Relaxed crystal structures

AgNO3 (R-3c), relaxed in HSE06:
{"group": "R-3c", "cell": {"a": 5.225, "c": 17.696}, "sites": [["Ag", "6b", 0, 0, 0], ["N", "6a", 0, 0, 0.25], ["O", "18e", 0.2379, 0, 0.25]]}

LiNO3 (R-3c), relaxed in HSE06:
{"group": "R-3c", "cell": {"a": 4.695, "c": 15.276}, "sites": [["Li", "6b", 0, 0, 0], ["N", "6a", 0, 0, 0.25], ["O", "18e", 0.264, 0, 0.25]]}

NaNO2 (Imm2), relaxed in HSE06:
{"group": "Imm2", "cell": {"a": 3.595, "b": 5.401, "c": 5.567}, "sites": [["Na", "2a", 0, 0, 0.585], ["N", "2a", 0, 0, 0.1209], ["O", "4d", 0, 0.1939, 0.0005]]}

AgNO2 (Imm2), relaxed in HSE06:
{"group": "Imm2", "cell": {"a": 4.278, "b": 6.01, "c": 5.093}, "sites": [["Ag", "2a", 0, 0, 0.568], ["N", "2a", 0, 0, 0.128], ["O", "4d", 0, 0.1743, -0.0005]]}

Cs3(NO2)2(N3) (Imm2), relaxed in HSE06:
{"group": "Imm2", "cell": {"a": 4.791, "b": 18.894, "c": 6.995}, "sites": [["Cs", "2a", 0, 0, 0.5], ["Cs", "4d", 0, 0.3272, 0.5277], ["N", "2a", 0, 0, -0.0088], ["N", "4d", 0, 0.0619, -0.0093], ["N", "4d", 0, 0.3417, 0.0613], ["O", "4d", 0, 0.2834, 0.9795], ["O", "4d", 0, 0.3946, 0.9549]]}

NaNO (C2/m), relaxed in HSE06:
{"group": "C2/m", "cell": {"a": 4.851, "b": 5.166, "c": 5.985, "beta": 107.61}, "sites": [["Na", "4i", 0.6663, 0, 0.2994], ["N", "4i", 0.1291, 0, 0.0608], ["O", "4i", 0.1629, 0, 0.2919]]}

Cs3(NO2)2(N3) (Imm2), relaxed in HSE06:
{"group": "Imm2", "cell": {"a": 4.803, "b": 6.337, "c": 20.882}, "sites": [["Cs", "2a", 0, 0, 0.1585], ["Cs", "2a", 0, 0, 0.4993], ["Cs", "2a", 0, 0, 0.8312], ["N", "2a", 0, 0, -0.0111], ["N", "4d", 0, 0.1845, -0.0115], ["N", "2a", 0, 0, 0.3384], ["N", "2a", 0, 0, 0.6785], ["O", "4d", 0, 0.1664, 0.3067], ["O", "4d", 0, 0.1666, 0.647]]}

LiNO2 (Imm2), relaxed in HSE06:
{"group": "Imm2", "cell": {"a": 3.246, "b": 5.071, "c": 5.039}, "sites": [["Li", "2a", 0, 0, 0.596], ["N", "2a", 0, 0, 0.1456], ["O", "4d", 0, 0.2054, 0.0116]]}
